Relaxed structures: Fm-3m ScN(100) on Ia-3 Sc2O3(100)

10 cells of ScN(100) on 1 of Sc2O3(100), with [021] along [001]; the film is strained by −2.3% and −2.3% in the plane and +1.3% along its normal. The learned potential PET-MAD placed the film on the substrate, for up to three pairs of terminations. DFT then relaxed up to 6 Å on each side of the interface, with the rest of the substrate held and the rest of the film rigid, and the same atoms of each slab alone.

The interface (100 N, 96 O and 164 Sc atoms), relaxed in r2SCAN+rVV10:
360
Lattice="9.8413 0 0 0 9.8413 0 0 0 56" pbc="T T F"
O 8.388 6.138 6.766
Sc 9.37 7.322 7.929
Sc 4.569 7.184 7.957
Sc 7.641 4.934 8.144
Sc 2.415 0.118 8.285
O 1.343 8.156 8.478
O 6.145 6.564 8.749
O 3.66 1.528 8.772
O 8.879 3.501 8.835
O 3.496 5.941 8.867
O 8.446 8.693 8.928
O 6.584 0.968 8.964
O 3.908 8.7 8.982
O 6.215 3.91 9.226
O 1.175 1.056 9.383
O 8.749 6.106 9.424
Sc 7.415 2.397 9.938
Sc 5.095 0.454 9.977
Sc 5.031 5.153 10.169
Sc 2.434 7.289 10.159
Sc 7.355 7.495 10.231
Sc 9.763 9.535 10.218
Sc 2.573 2.319 10.267
Sc 9.694 4.529 10.328
O 8.801 1.177 11.143
O 3.891 3.724 11.111
O 1.097 6.072 11.081
O 5.934 8.697 11.11
O 1.197 3.401 11.439
O 1.532 8.728 11.389
O 3.427 1.044 11.478
O 6.106 1.559 11.539
O 8.313 3.835 11.524
O 6.449 6.015 11.462
O 3.746 6.428 11.532
O 8.649 8.365 11.623
Sc 7.33 0.061 12.273
Sc 2.495 4.914 12.26
Sc 4.619 2.433 12.624
Sc 9.478 2.442 12.626
Sc 0.35 7.385 12.623
Sc 5.262 7.389 12.605
Sc 7.369 4.925 12.983
Sc 2.473 9.826 12.96
O 1.17 1.522 13.677
O 6.091 3.399 13.677
O 8.671 6.442 13.677
O 3.75 8.32 13.677
O 8.32 1.066 13.781
O 3.399 3.855 13.781
O 1.522 5.987 13.781
O 6.442 8.775 13.781
O 3.855 1.17 14.132
O 8.775 3.75 14.132
O 5.987 6.091 14.132
O 1.066 8.671 14.132
Sc 0 0.351 15.071
Sc 2.46 2.46 15.071
Sc 7.381 2.46 15.071
Sc 4.921 4.57 15.071
Sc 0 5.272 15.071
Sc 2.46 7.381 15.071
Sc 7.381 7.381 15.071
Sc 4.921 9.49 15.071
O 5.987 1.17 16.01
O 1.066 3.75 16.01
O 3.855 6.091 16.01
O 8.775 8.671 16.01
O 1.522 1.066 16.361
O 6.442 3.855 16.361
O 8.32 5.987 16.361
O 3.399 8.775 16.361
O 8.671 1.522 16.465
O 3.75 3.399 16.465
O 1.17 6.442 16.465
O 6.091 8.32 16.465
Sc 7.381 0 17.18
Sc 2.46 4.921 17.18
Sc 0.351 2.46 17.531
Sc 5.272 2.46 17.531
Sc 4.57 7.381 17.531
Sc 9.49 7.381 17.531
Sc 2.46 0 17.883
Sc 7.381 4.921 17.883
O 3.75 1.522 18.597
O 8.671 3.399 18.597
O 6.091 6.442 18.597
O 1.17 8.32 18.597
O 6.442 1.066 18.702
O 1.522 3.855 18.702
O 3.399 5.987 18.702
O 8.32 8.775 18.702
O 1.066 1.17 19.053
O 5.987 3.75 19.053
O 8.775 6.091 19.053
O 3.855 8.671 19.053
Sc 4.921 0.351 19.992
Sc 2.46 2.46 19.992
Sc 7.381 2.46 19.992
Sc 0 4.57 19.992
Sc 4.921 5.272 19.992
Sc 2.46 7.381 19.992
Sc 7.381 7.381 19.992
Sc 0 9.49 19.992
O 8.775 1.17 20.93
O 3.855 3.75 20.93
O 1.066 6.091 20.93
O 5.987 8.671 20.93
O 3.399 1.066 21.282
O 8.32 3.855 21.282
O 6.442 5.987 21.282
O 1.522 8.775 21.282
O 6.091 1.522 21.386
O 1.17 3.399 21.386
O 3.75 6.442 21.386
O 8.671 8.32 21.386
Sc 7.379 0.022 22.087
Sc 2.431 4.923 22.148
Sc 4.595 2.475 22.404
Sc 5.222 7.431 22.419
Sc 9.494 2.467 22.455
Sc 0.356 7.352 22.508
Sc 7.398 4.959 22.779
Sc 2.485 9.764 22.764
O 1.171 1.404 23.385
O 6.111 3.479 23.406
O 8.275 1.117 23.589
O 3.471 3.819 23.601
O 3.743 8.28 23.614
O 6.395 8.828 23.616
O 1.499 6.002 23.657
O 8.629 6.455 23.713
O 3.938 1.126 23.877
O 5.947 6.179 23.9
O 1.081 8.62 23.949
O 8.73 3.794 23.973
Sc 2.51 2.279 24.741
Sc 9.809 0.222 24.796
Sc 7.327 2.575 24.83
Sc 4.881 4.778 24.755
Sc 7.222 7.539 24.86
Sc 9.839 5.267 24.985
Sc 4.785 9.476 25.013
O 1.268 3.718 25.171
Sc 2.456 7.477 25.162
O 8.608 8.69 25.69
O 5.948 1.251 25.843
O 3.677 5.911 25.902
O 1.452 0.933 26.026
O 6.256 3.985 26.027
O 8.62 1.548 26.212
O 6.021 8.39 26.348
O 3.348 8.977 26.339
O 1.12 6.621 26.422
O 3.283 3.084 26.592
Sc 7.349 0.035 26.711
Sc 0.396 2.499 26.722
Sc 2.17 4.88 26.72
Sc 5.103 2.726 27.001
O 9.689 4.395 26.964
Sc 2.202 9.823 28.026
Sc 4.988 8.727 28.363
N 4.132 1.006 28.724
N 1.06 2.04 28.722
Sc 1.077 6.985 28.69
N 2.14 4.927 28.844
N 7.084 9.837 28.792
N 5.089 3.823 28.901
Sc 7.022 4.896 28.94
Sc 4.108 5.921 28.944
N 3.107 7.854 28.879
N 0.171 8.892 28.87
Sc 3.038 2.889 28.985
Sc 0.032 4.077 29.004
N 6.033 6.853 28.963
Sc 8.013 7.831 29.014
Sc 9.051 0.985 29.08
N 7.983 2.929 29.1
N 8.94 5.98 29.095
Sc 6.122 1.868 29.25
N 3.075 2.931 31.142
N 4.072 5.893 31.128
Sc 3.082 7.922 31.06
Sc 0.217 8.859 31.146
Sc 4.032 0.898 31.165
N 9.026 0.973 31.193
Sc 1.149 1.947 31.23
Sc 5.049 3.938 31.223
N 0.151 3.955 31.223
N 7.002 4.911 31.203
Sc 2.096 4.958 31.177
Sc 9.006 5.939 31.218
N 1.142 6.905 31.186
Sc 6.014 6.906 31.164
N 8.005 7.894 31.181
N 2.12 0.015 31.301
N 6.043 1.927 31.257
Sc 8.039 2.977 31.262
N 5.06 8.864 31.251
Sc 7.013 9.777 31.279
N 5.05 3.928 33.446
N 2.115 4.921 33.447
N 4.076 0.988 33.474
Sc 9.006 0.972 33.481
N 1.123 1.976 33.457
Sc 6.033 1.957 33.489
Sc 3.094 2.945 33.47
N 8.015 2.948 33.485
Sc 0.147 3.944 33.477
Sc 7.022 4.931 33.464
Sc 4.066 5.919 33.462
N 8.99 5.912 33.481
Sc 1.139 6.902 33.452
N 6.038 6.881 33.471
N 3.096 7.859 33.492
Sc 8.023 7.864 33.48
Sc 5.038 8.838 33.463
N 0.137 8.851 33.474
Sc 2.114 9.826 33.469
N 7.039 9.835 33.461
Sc 4.075 0.981 35.733
N 8.996 0.981 35.733
Sc 1.123 1.965 35.733
N 6.043 1.965 35.733
N 3.091 2.95 35.733
Sc 8.011 2.95 35.733
N 0.138 3.934 35.733
Sc 5.059 3.934 35.733
Sc 2.107 4.918 35.733
N 7.027 4.918 35.733
N 4.075 5.902 35.733
Sc 8.996 5.902 35.733
N 1.123 6.886 35.733
Sc 6.043 6.886 35.733
Sc 3.091 7.87 35.733
N 8.011 7.87 35.733
Sc 0.138 8.854 35.733
N 5.059 8.854 35.733
N 2.107 9.838 35.733
Sc 7.027 9.838 35.733
N 4.075 0.981 38.013
Sc 8.996 0.981 38.013
N 1.123 1.965 38.013
Sc 6.043 1.965 38.013
Sc 3.091 2.95 38.013
N 8.011 2.95 38.013
Sc 0.138 3.934 38.013
N 5.059 3.934 38.013
N 2.107 4.918 38.013
Sc 7.027 4.918 38.013
Sc 4.075 5.902 38.013
N 8.996 5.902 38.013
Sc 1.123 6.886 38.013
N 6.043 6.886 38.013
N 3.091 7.87 38.013
Sc 8.011 7.87 38.013
N 0.138 8.854 38.013
Sc 5.059 8.854 38.013
Sc 2.107 9.838 38.013
N 7.027 9.838 38.013
Sc 4.075 0.981 40.293
N 8.996 0.981 40.293
Sc 1.123 1.965 40.293
N 6.043 1.965 40.293
N 3.091 2.95 40.293
Sc 8.011 2.95 40.293
N 0.138 3.934 40.293
Sc 5.059 3.934 40.293
Sc 2.107 4.918 40.293
N 7.027 4.918 40.293
N 4.075 5.902 40.293
Sc 8.996 5.902 40.293
N 1.123 6.886 40.293
Sc 6.043 6.886 40.293
Sc 3.091 7.87 40.293
N 8.011 7.87 40.293
Sc 0.138 8.854 40.293
N 5.059 8.854 40.293
N 2.107 9.838 40.293
Sc 7.027 9.838 40.293
N 4.075 0.981 42.573
Sc 8.996 0.981 42.573
N 1.123 1.965 42.573
Sc 6.043 1.965 42.573
Sc 3.091 2.95 42.573
N 8.011 2.95 42.573
Sc 0.138 3.934 42.573
N 5.059 3.934 42.573
N 2.107 4.918 42.573
Sc 7.027 4.918 42.573
Sc 4.075 5.902 42.573
N 8.996 5.902 42.573
Sc 1.123 6.886 42.573
N 6.043 6.886 42.573
N 3.091 7.87 42.573
Sc 8.011 7.87 42.573
N 0.138 8.854 42.573
Sc 5.059 8.854 42.573
Sc 2.107 9.838 42.573
N 7.027 9.838 42.573
Sc 4.075 0.981 44.853
N 8.996 0.981 44.853
Sc 1.123 1.965 44.853
N 6.043 1.965 44.853
N 3.091 2.95 44.853
Sc 8.011 2.95 44.853
N 0.138 3.934 44.853
Sc 5.059 3.934 44.853
Sc 2.107 4.918 44.853
N 7.027 4.918 44.853
N 4.075 5.902 44.853
Sc 8.996 5.902 44.853
N 1.123 6.886 44.853
Sc 6.043 6.886 44.853
Sc 3.091 7.87 44.853
N 8.011 7.87 44.853
Sc 0.138 8.854 44.853
N 5.059 8.854 44.853
N 2.107 9.838 44.853
Sc 7.027 9.838 44.853
N 4.075 0.982 47.106
Sc 8.997 0.982 47.09
N 1.123 1.966 47.106
Sc 6.045 1.966 47.09
N 8.012 2.95 47.106
Sc 3.092 2.95 47.09
Sc 0.14 3.935 47.09
N 5.059 3.934 47.106
N 2.107 4.918 47.106
Sc 7.029 4.919 47.09
Sc 4.077 5.903 47.09
N 8.996 5.902 47.106
Sc 1.124 6.887 47.09
N 6.044 6.886 47.106
N 3.091 7.871 47.106
Sc 8.013 7.871 47.09
N 0.139 8.855 47.106
Sc 5.061 8.855 47.09
Sc 2.108 9.839 47.09
N 7.028 9.839 47.106
Sc 7.028 -0.001 49.294
Sc 4.075 0.984 49.294
N 8.996 0.982 49.317
Sc 1.123 1.968 49.294
N 6.044 1.966 49.317
N 3.092 2.95 49.317
Sc 8.012 2.952 49.294
N 0.139 3.934 49.317
Sc 5.059 3.936 49.294
Sc 2.107 4.92 49.294
N 7.028 4.918 49.317
N 4.076 5.903 49.317
Sc 8.996 5.904 49.294
N 1.123 6.887 49.317
Sc 6.044 6.888 49.294
Sc 3.091 7.872 49.294
N 8.012 7.871 49.317
Sc 0.139 8.857 49.294
N 5.06 8.855 49.317
N 2.108 9.839 49.317

The strained slab of Fm-3m ScN(100) alone (100 N and 100 Sc atoms), relaxed in r2SCAN+rVV10:
200
Lattice="9.8413 0 0 0 9.8413 0 0 0 33.6" pbc="T T F"
N 4.053 0.977 6.61
Sc 8.974 0.977 6.613
N 1.101 1.961 6.61
Sc 6.022 1.961 6.613
Sc 3.07 2.945 6.613
N 7.99 2.945 6.61
Sc 0.117 3.929 6.613
N 5.038 3.929 6.61
N 2.085 4.913 6.61
Sc 7.006 4.913 6.613
Sc 4.054 5.897 6.613
N 8.974 5.898 6.61
Sc 1.101 6.881 6.613
N 6.022 6.882 6.61
N 3.069 7.866 6.61
Sc 7.99 7.865 6.613
N 0.117 8.85 6.61
Sc 5.038 8.85 6.613
Sc 2.085 9.834 6.613
N 7.006 9.834 6.61
Sc 4.054 0.977 8.829
N 8.974 0.977 8.822
Sc 1.101 1.961 8.829
N 6.022 1.961 8.822
N 3.07 2.945 8.822
Sc 7.99 2.945 8.829
N 0.117 3.929 8.822
Sc 5.038 3.929 8.829
Sc 2.085 4.913 8.829
N 7.006 4.913 8.822
N 4.054 5.897 8.822
Sc 8.974 5.897 8.829
N 1.101 6.881 8.822
Sc 6.022 6.881 8.829
Sc 3.07 7.865 8.829
N 7.99 7.866 8.822
Sc 0.117 8.85 8.829
N 5.038 8.85 8.822
N 2.085 9.834 8.822
Sc 7.006 9.834 8.829
N 4.053 0.977 11.097
Sc 8.974 0.977 11.097
N 1.101 1.961 11.097
Sc 6.022 1.961 11.097
Sc 3.07 2.945 11.097
N 7.99 2.945 11.097
Sc 0.117 3.929 11.097
N 5.038 3.929 11.097
N 2.085 4.913 11.097
Sc 7.006 4.913 11.097
Sc 4.054 5.897 11.097
N 8.974 5.897 11.097
Sc 1.101 6.881 11.097
N 6.022 6.881 11.097
N 3.069 7.866 11.097
Sc 7.99 7.865 11.097
N 0.117 8.85 11.097
Sc 5.038 8.85 11.097
Sc 2.085 9.834 11.097
N 7.006 9.834 11.097
Sc 4.054 0.977 13.361
N 8.974 0.977 13.361
Sc 1.101 1.961 13.361
N 6.022 1.961 13.361
N 3.069 2.945 13.361
Sc 7.99 2.945 13.361
N 0.117 3.929 13.361
Sc 5.038 3.929 13.361
Sc 2.085 4.913 13.361
N 7.006 4.913 13.361
N 4.054 5.897 13.361
Sc 8.974 5.897 13.361
N 1.101 6.881 13.361
Sc 6.022 6.881 13.361
Sc 3.069 7.866 13.361
N 7.99 7.866 13.361
Sc 0.117 8.85 13.361
N 5.038 8.85 13.361
N 2.085 9.834 13.361
Sc 7.006 9.834 13.361
N 4.054 0.977 15.641
Sc 8.974 0.977 15.641
N 1.101 1.961 15.641
Sc 6.022 1.961 15.641
Sc 3.069 2.945 15.641
N 7.99 2.945 15.641
Sc 0.117 3.929 15.641
N 5.038 3.929 15.641
N 2.085 4.913 15.641
Sc 7.006 4.913 15.641
Sc 4.054 5.897 15.641
N 8.974 5.897 15.641
Sc 1.101 6.881 15.641
N 6.022 6.881 15.641
N 3.069 7.866 15.641
Sc 7.99 7.866 15.641
N 0.117 8.85 15.641
Sc 5.038 8.85 15.641
Sc 2.085 9.834 15.641
N 7.006 9.834 15.641
Sc 4.054 0.977 17.921
N 8.974 0.977 17.921
Sc 1.101 1.961 17.921
N 6.022 1.961 17.921
N 3.069 2.945 17.921
Sc 7.99 2.945 17.921
N 0.117 3.929 17.921
Sc 5.038 3.929 17.921
Sc 2.085 4.913 17.921
N 7.006 4.913 17.921
N 4.054 5.897 17.921
Sc 8.974 5.897 17.921
N 1.101 6.881 17.921
Sc 6.022 6.881 17.921
Sc 3.069 7.866 17.921
N 7.99 7.866 17.921
Sc 0.117 8.85 17.921
N 5.038 8.85 17.921
N 2.085 9.834 17.921
Sc 7.006 9.834 17.921
N 4.054 0.977 20.201
Sc 8.974 0.977 20.201
N 1.101 1.961 20.201
Sc 6.022 1.961 20.201
Sc 3.069 2.945 20.201
N 7.99 2.945 20.201
Sc 0.117 3.929 20.201
N 5.038 3.929 20.201
N 2.085 4.913 20.201
Sc 7.006 4.913 20.201
Sc 4.054 5.897 20.201
N 8.974 5.897 20.201
Sc 1.101 6.881 20.201
N 6.022 6.881 20.201
N 3.069 7.866 20.201
Sc 7.99 7.866 20.201
N 0.117 8.85 20.201
Sc 5.038 8.85 20.201
Sc 2.085 9.834 20.201
N 7.006 9.834 20.201
Sc 4.054 0.977 22.48
N 8.974 0.977 22.48
Sc 1.101 1.961 22.48
N 6.022 1.961 22.48
N 3.069 2.945 22.48
Sc 7.99 2.945 22.48
N 0.117 3.929 22.48
Sc 5.038 3.929 22.48
Sc 2.085 4.913 22.48
N 7.006 4.913 22.48
N 4.054 5.897 22.48
Sc 8.974 5.897 22.48
N 1.101 6.881 22.48
Sc 6.022 6.881 22.48
Sc 3.069 7.866 22.48
N 7.99 7.866 22.48
Sc 0.117 8.85 22.48
N 5.038 8.85 22.48
N 2.085 9.834 22.48
Sc 7.006 9.834 22.48
N 4.054 0.977 24.734
Sc 8.976 0.978 24.718
N 1.101 1.961 24.734
Sc 6.023 1.962 24.718
Sc 3.071 2.946 24.718
N 7.99 2.945 24.734
Sc 0.119 3.93 24.718
N 5.038 3.929 24.734
N 2.086 4.914 24.734
Sc 7.008 4.914 24.718
Sc 4.055 5.898 24.718
N 8.975 5.898 24.734
Sc 1.103 6.882 24.718
N 6.022 6.882 24.734
N 3.07 7.866 24.734
Sc 7.992 7.867 24.718
N 0.117 8.85 24.734
Sc 5.039 8.851 24.718
Sc 2.087 9.835 24.718
N 7.006 9.834 24.734
Sc 4.054 0.979 26.922
N 8.975 0.977 26.944
Sc 1.101 1.963 26.922
N 6.023 1.961 26.944
N 3.07 2.946 26.944
Sc 7.99 2.947 26.922
N 0.118 3.93 26.944
Sc 5.038 3.931 26.922
Sc 2.086 4.915 26.922
N 7.007 4.914 26.944
N 4.054 5.898 26.944
Sc 8.975 5.9 26.922
N 1.102 6.882 26.944
Sc 6.022 6.884 26.922
Sc 3.07 7.868 26.922
N 7.991 7.866 26.944
Sc 0.117 8.852 26.922
N 5.039 8.85 26.944
N 2.086 9.835 26.944
Sc 7.006 9.836 26.922

The interface (100 N, 96 O and 164 Sc atoms), relaxed in r2SCAN+rVV10:
360
Lattice="9.8413 0 0 0 9.8413 0 0 0 57.6" pbc="T T F"
O 6.272 3.726 7.058
O 8.486 6.121 7.056
Sc 5.436 2.523 8.216
Sc 7.379 4.925 8.173
Sc 9.33 7.316 8.22
Sc 2.461 0.001 8.626
O 3.631 1.706 8.905
O 1.294 8.139 8.903
O 6.395 1.089 9.206
O 8.736 3.509 9.211
O 6.023 6.335 9.21
O 8.369 8.752 9.207
O 1.22 0.989 9.712
O 6.046 3.674 9.728
O 8.712 6.167 9.728
O 3.703 8.853 9.713
Sc 7.507 2.391 10.379
Sc 7.256 7.45 10.38
Sc 5.036 0.363 10.484
Sc 9.727 9.479 10.485
Sc 2.496 2.328 10.578
Sc 9.573 4.614 10.599
Sc 5.191 5.227 10.6
Sc 2.428 7.515 10.579
O 3.816 3.744 11.404
O 1.106 6.099 11.403
O 8.817 1.152 11.462
O 5.946 8.691 11.463
O 1.144 3.413 11.714
O 3.778 6.429 11.714
O 3.425 1.072 11.785
O 1.496 8.77 11.785
O 6.117 1.499 11.913
O 8.262 3.804 11.866
O 6.502 6.04 11.865
O 8.647 8.345 11.913
Sc 2.46 4.919 12.531
Sc 7.38 0 12.616
Sc 9.483 2.446 12.947
Sc 4.604 2.463 12.942
Sc 0.318 7.379 12.942
Sc 5.28 7.397 12.947
Sc 2.46 0 13.316
Sc 7.38 4.921 13.348
O 1.17 1.522 14.007
O 6.091 3.399 14.007
O 8.671 6.442 14.007
O 3.75 8.32 14.007
O 8.32 1.066 14.111
O 3.399 3.855 14.111
O 1.522 5.987 14.111
O 6.442 8.775 14.111
O 3.855 1.17 14.462
O 8.775 3.75 14.462
O 5.987 6.091 14.462
O 1.066 8.671 14.462
Sc 0 0.351 15.401
Sc 2.46 2.46 15.401
Sc 7.381 2.46 15.401
Sc 4.921 4.57 15.401
Sc 0 5.272 15.401
Sc 2.46 7.381 15.401
Sc 7.381 7.381 15.401
Sc 4.921 9.49 15.401
O 5.987 1.17 16.34
O 1.066 3.75 16.34
O 3.855 6.091 16.34
O 8.775 8.671 16.34
O 1.522 1.066 16.691
O 6.442 3.855 16.691
O 8.32 5.987 16.691
O 3.399 8.775 16.691
O 8.671 1.522 16.796
O 3.75 3.399 16.796
O 1.17 6.442 16.796
O 6.091 8.32 16.796
Sc 7.381 0 17.51
Sc 2.46 4.921 17.51
Sc 0.351 2.46 17.861
Sc 5.272 2.46 17.861
Sc 4.57 7.381 17.861
Sc 9.49 7.381 17.861
Sc 2.46 0 18.213
Sc 7.381 4.921 18.213
O 3.75 1.522 18.927
O 8.671 3.399 18.927
O 6.091 6.442 18.927
O 1.17 8.32 18.927
O 6.442 1.066 19.032
O 1.522 3.855 19.032
O 3.399 5.987 19.032
O 8.32 8.775 19.032
O 1.066 1.17 19.383
O 5.987 3.75 19.383
O 8.775 6.091 19.383
O 3.855 8.671 19.383
Sc 4.921 0.351 20.322
Sc 2.46 2.46 20.322
Sc 7.381 2.46 20.322
Sc 0 4.57 20.322
Sc 4.921 5.272 20.322
Sc 2.46 7.381 20.322
Sc 7.381 7.381 20.322
Sc 0 9.49 20.322
O 8.775 1.17 21.261
O 3.855 3.75 21.261
O 1.066 6.091 21.261
O 5.987 8.671 21.261
O 3.399 1.066 21.612
O 8.32 3.855 21.612
O 6.442 5.987 21.612
O 1.522 8.775 21.612
O 6.091 1.522 21.716
O 1.17 3.399 21.716
O 3.75 6.442 21.716
O 8.671 8.32 21.716
Sc 7.38 0.005 22.402
Sc 2.458 4.922 22.366
Sc 4.567 2.439 22.77
Sc 9.515 2.458 22.799
Sc 0.35 7.398 22.772
Sc 5.243 7.387 22.801
Sc 2.447 0.009 23.116
Sc 7.383 4.931 23.197
O 1.177 1.5 23.835
O 3.341 3.81 23.841
O 3.722 8.361 23.81
O 1.561 6.022 23.851
O 6.421 8.812 23.933
O 8.333 1.05 23.958
O 6.075 3.403 23.991
O 8.702 6.445 24.004
O 3.894 1.157 24.256
O 8.725 3.739 24.319
O 6.054 6.117 24.323
O 0.988 8.697 24.263
Sc 4.701 4.604 25.064
Sc 0.218 5.222 25.09
Sc 7.407 2.289 25.195
Sc 7.395 7.612 25.177
Sc 0.035 0.328 25.319
Sc 2.55 2.374 25.288
Sc 2.341 7.486 25.287
Sc 4.856 9.517 25.273
O 3.789 6.186 25.859
O 1.093 3.647 25.977
O 6.106 1.06 26.125
O 8.598 8.867 26.185
O 3.82 3.491 26.439
O 1.504 1.059 26.547
O 1.09 6.35 26.476
O 3.44 8.74 26.514
O 6.132 8.197 26.689
O 8.619 1.698 26.795
Sc 2.458 4.92 27.167
Sc 7.276 0.068 27.387
Sc 4.469 7.351 27.433
Sc 0.544 2.383 27.578
O 3.715 5.843 28.364
O 1.482 3.825 28.524
N 6.861 0.206 29.594
N 0.831 2.085 30.237
Sc 5.801 2.245 30.207
Sc 2.84 3.24 30.155
Sc 9.835 4.223 30.22
N 5.829 7.152 30.236
Sc 7.821 8.069 30.247
Sc 1.896 0.218 30.27
N 3.855 1.245 30.283
Sc 8.766 1.205 30.301
N 7.808 3.199 30.259
Sc 6.814 5.143 30.292
Sc 3.845 6.133 30.309
N 8.788 6.14 30.264
Sc 0.933 7.132 30.301
N 2.92 8.149 30.284
Sc 4.838 9.123 30.285
N 9.756 9.077 30.3
N 4.865 4.118 30.354
N 1.879 5.262 30.529
N 1.894 0.241 32.499
Sc 3.856 1.247 32.473
N 8.745 1.212 32.478
Sc 0.913 2.211 32.485
N 5.846 2.174 32.469
N 2.858 3.18 32.522
Sc 7.802 3.19 32.48
Sc 4.832 4.17 32.501
N 9.76 4.165 32.518
N 6.819 5.165 32.487
Sc 8.79 6.135 32.508
Sc 5.827 7.13 32.502
N 0.901 7.157 32.54
Sc 2.881 8.113 32.523
N 7.783 8.131 32.463
N 4.874 9.113 32.466
Sc 9.763 9.09 32.5
Sc 6.809 0.242 32.639
Sc 1.895 5.155 32.553
N 3.886 6.152 32.594
Sc 1.891 0.245 34.772
N 6.811 0.238 34.763
N 3.862 1.222 34.79
Sc 8.795 1.232 34.794
N 0.897 2.202 34.774
Sc 5.82 2.225 34.789
Sc 2.873 3.19 34.779
N 7.791 3.192 34.785
N 4.851 4.163 34.791
Sc 9.764 4.174 34.777
N 1.887 5.164 34.833
Sc 6.811 5.158 34.778
Sc 3.863 6.144 34.783
N 8.776 6.15 34.773
Sc 0.908 7.131 34.783
N 5.839 7.136 34.79
N 2.883 8.125 34.783
Sc 7.802 8.1 34.796
Sc 4.829 9.098 34.8
N 9.758 9.105 34.793
N 1.891 0.241 37.053
Sc 6.812 0.241 37.053
Sc 3.859 1.225 37.053
N 8.78 1.225 37.053
Sc 0.907 2.209 37.053
N 5.828 2.209 37.053
N 2.875 3.194 37.053
Sc 7.796 3.194 37.053
Sc 4.843 4.178 37.053
N 9.764 4.178 37.053
Sc 1.891 5.162 37.053
N 6.812 5.162 37.053
N 3.859 6.146 37.053
Sc 8.78 6.146 37.053
N 0.907 7.13 37.053
Sc 5.828 7.13 37.053
Sc 2.875 8.114 37.053
N 7.796 8.114 37.053
N 4.843 9.098 37.053
Sc 9.764 9.098 37.053
Sc 1.891 0.241 39.333
N 6.812 0.241 39.333
N 3.859 1.225 39.333
Sc 8.78 1.225 39.333
N 0.907 2.209 39.333
Sc 5.828 2.209 39.333
Sc 2.875 3.194 39.333
N 7.796 3.194 39.333
N 4.843 4.178 39.333
Sc 9.764 4.178 39.333
N 1.891 5.162 39.333
Sc 6.812 5.162 39.333
Sc 3.859 6.146 39.333
N 8.78 6.146 39.333
Sc 0.907 7.13 39.333
N 5.828 7.13 39.333
N 2.875 8.114 39.333
Sc 7.796 8.114 39.333
Sc 4.843 9.098 39.333
N 9.764 9.098 39.333
N 1.891 0.241 41.613
Sc 6.812 0.241 41.613
Sc 3.859 1.225 41.613
N 8.78 1.225 41.613
Sc 0.907 2.209 41.613
N 5.828 2.209 41.613
N 2.875 3.194 41.613
Sc 7.796 3.194 41.613
Sc 4.843 4.178 41.613
N 9.764 4.178 41.613
Sc 1.891 5.162 41.613
N 6.812 5.162 41.613
N 3.859 6.146 41.613
Sc 8.78 6.146 41.613
N 0.907 7.13 41.613
Sc 5.828 7.13 41.613
Sc 2.875 8.114 41.613
N 7.796 8.114 41.613
N 4.843 9.098 41.613
Sc 9.764 9.098 41.613
Sc 1.891 0.241 43.893
N 6.812 0.241 43.893
N 3.859 1.225 43.893
Sc 8.78 1.225 43.893
N 0.907 2.209 43.893
Sc 5.828 2.209 43.893
Sc 2.875 3.194 43.893
N 7.796 3.194 43.893
N 4.843 4.178 43.893
Sc 9.764 4.178 43.893
N 1.891 5.162 43.893
Sc 6.812 5.162 43.893
Sc 3.859 6.146 43.893
N 8.78 6.146 43.893
Sc 0.907 7.13 43.893
N 5.828 7.13 43.893
N 2.875 8.114 43.893
Sc 7.796 8.114 43.893
Sc 4.843 9.098 43.893
N 9.764 9.098 43.893
N 1.891 0.241 46.173
Sc 6.812 0.241 46.173
Sc 3.859 1.225 46.173
N 8.78 1.225 46.173
Sc 0.907 2.209 46.173
N 5.828 2.209 46.173
N 2.875 3.194 46.173
Sc 7.796 3.194 46.173
Sc 4.843 4.178 46.173
N 9.764 4.178 46.173
Sc 1.891 5.162 46.173
N 6.812 5.162 46.173
N 3.859 6.146 46.173
Sc 8.78 6.146 46.173
N 0.907 7.13 46.173
Sc 5.828 7.13 46.173
Sc 2.875 8.114 46.173
N 7.796 8.114 46.173
N 4.843 9.098 46.173
Sc 9.764 9.098 46.173
Sc 1.893 0.242 48.41
N 6.812 0.242 48.426
N 3.86 1.226 48.426
Sc 8.781 1.226 48.41
N 0.907 2.21 48.426
Sc 5.829 2.21 48.41
Sc 2.877 3.195 48.41
N 7.796 3.194 48.426
N 4.844 4.178 48.426
Sc 9.766 4.179 48.41
N 1.891 5.162 48.426
Sc 6.813 5.163 48.41
Sc 3.861 6.147 48.41
N 8.78 6.146 48.426
Sc 0.908 7.131 48.41
N 5.828 7.13 48.426
N 2.875 8.115 48.426
Sc 7.797 8.115 48.41
Sc 4.845 9.099 48.41
N 9.764 9.099 48.426
N 1.892 0.242 50.637
Sc 6.812 0.243 50.614
Sc 3.86 1.228 50.614
N 8.781 1.226 50.637
Sc 0.907 2.212 50.614
N 5.828 2.21 50.637
N 2.876 3.194 50.637
Sc 7.796 3.196 50.614
Sc 4.844 4.18 50.614
N 9.765 4.178 50.637
Sc 1.891 5.164 50.614
N 6.813 5.162 50.637
N 3.86 6.147 50.637
Sc 8.78 6.148 50.614
N 0.908 7.131 50.637
Sc 5.828 7.132 50.614
Sc 2.875 8.117 50.614
N 7.797 8.115 50.637
N 4.844 9.099 50.637
Sc 9.764 9.101 50.614
